Relaxed structures: P6222 TaGe2(0001) on I4/mmm VNi3(112)

2 cells of TaGe2(0001) on 2 of VNi3(112), with [11-20] along [1-10]; the film is strained by +0.9% and −0.4% in the plane and +0.1% along its normal. The learned potential PET-MAD placed the film on the substrate, for up to three pairs of terminations. DFT then relaxed up to 6 Å on each side of the interface, with the rest of the substrate held and the rest of the film rigid, and the same atoms of each slab alone.

The interface (24 Ge, 36 Ni, 12 Ta and 12 V atoms), relaxed in r2SCAN+rVV10:
84
Lattice="0 4.9271 0 -8.6499 0 0 0 0 38.4" pbc="T T F"
Ni -7.011 0 7.453
Ni -2.686 0 7.453
Ni -4.854 1.215 7.476
Ni -0.529 1.215 7.476
V -6.992 2.464 7.537
V -2.667 2.464 7.537
Ni -4.854 3.714 7.478
Ni -0.528 3.714 7.478
V -5.609 0 9.422
V -1.284 0 9.422
Ni -7.754 1.237 9.482
Ni -3.429 1.237 9.482
Ni -5.59 2.464 9.454
Ni -1.265 2.464 9.454
Ni -7.754 3.687 9.482
Ni -3.429 3.687 9.482
Ni -8.521 0.001 11.486
Ni -4.196 0.001 11.486
Ni -6.351 1.23 11.479
Ni -2.026 1.23 11.479
V -8.514 2.463 11.5
V -4.189 2.463 11.5
Ni -6.351 3.695 11.479
Ni -2.026 3.695 11.479
V -7.136 0.003 13.473
Ni -4.969 1.238 13.488
Ni -0.637 1.23 13.52
Ni -7.114 2.458 13.508
Ni -2.791 2.47 13.5
Ni -4.963 3.696 13.525
Ni -0.643 3.692 13.486
V -2.811 4.924 13.482
Ni -5.75 0.034 15.5
Ni -3.585 1.225 15.471
V -1.372 2.488 15.55
Ni -7.91 3.709 15.474
Ni -1.416 4.895 15.502
Ni -7.878 1.242 15.57
V -5.697 2.438 15.568
Ni -3.556 3.67 15.58
Ni -2.182 1.23 17.344
Ni -6.506 3.699 17.348
V -4.35 0.004 17.445
V -0.023 0.012 17.512
Ni -6.476 1.211 17.718
Ni -0.005 2.477 17.665
Ni -2.15 3.721 17.706
Ni -4.328 2.473 17.808
Ge -7.907 1.224 19.668
Ge -4.988 1.218 19.688
Ta -2.094 1.241 19.739
Ta -6.409 3.705 19.745
Ge -3.559 3.748 19.687
Ge -0.649 3.704 19.66
Ge -7.14 0.039 21.963
Ge -5.75 2.435 21.964
Ta -8.605 2.466 21.956
Ge -2.812 2.498 21.957
Ta -4.279 4.925 22.004
Ge -1.414 4.895 21.971
Ta -8.601 0.01 24.211
Ge -5.748 0.029 24.215
Ge -7.147 2.453 24.206
Ta -4.28 2.475 24.191
Ge -1.414 2.491 24.203
Ge -2.808 4.916 24.213
Ge -7.856 1.242 26.464
Ge -5.026 1.239 26.463
Ta -2.115 1.242 26.461
Ta -6.44 3.705 26.461
Ge -3.531 3.705 26.464
Ge -0.701 3.703 26.463
Ge -7.116 0.027 28.671
Ta -4.276 0.01 28.714
Ta -8.601 2.474 28.714
Ge -5.763 2.456 28.673
Ge -2.791 2.491 28.671
Ge -1.438 4.92 28.673
Ta -8.598 0.017 30.748
Ta -4.273 2.48 30.748
Ge -2.78 0.059 31.008
Ge -1.451 2.446 31.008
Ge -7.105 2.523 31.008
Ge -5.776 4.909 31.008

The strained slab of P6222 TaGe2(0001) alone (24 Ge and 12 Ta atoms), relaxed in r2SCAN+rVV10:
36
Lattice="0 4.9271 0 -8.6499 0 0 0 0 25.6" pbc="T T F"
Ge -4.871 1.186 6.965
Ge -8.055 1.301 6.964
Ge -0.546 3.649 6.965
Ge -3.73 3.764 6.964
Ta -2.137 1.241 7.319
Ta -6.462 3.705 7.319
Ge -7.187 0.096 9.374
Ge -5.742 2.385 9.376
Ge -2.862 2.56 9.374
Ge -1.417 4.848 9.376
Ta -4.302 0.008 9.483
Ta -8.627 2.472 9.483
Ge -5.79 0.022 11.647
Ge -7.14 2.459 11.648
Ge -1.465 2.485 11.647
Ge -2.815 4.922 11.648
Ta -8.627 0.009 11.677
Ta -4.302 2.472 11.677
Ge -7.88 1.24 13.93
Ge -5.051 1.238 13.929
Ta -2.139 1.24 13.928
Ta -6.465 3.704 13.928
Ge -3.555 3.704 13.93
Ge -0.726 3.702 13.929
Ge -7.14 0.026 16.137
Ge -5.787 2.455 16.139
Ge -2.815 2.49 16.137
Ge -1.462 4.918 16.139
Ta -4.301 0.009 16.18
Ta -8.626 2.472 16.18
Ta -8.622 0.016 18.215
Ta -4.297 2.479 18.215
Ge -2.804 0.058 18.475
Ge -1.476 2.445 18.475
Ge -7.129 2.522 18.475
Ge -5.801 4.908 18.475
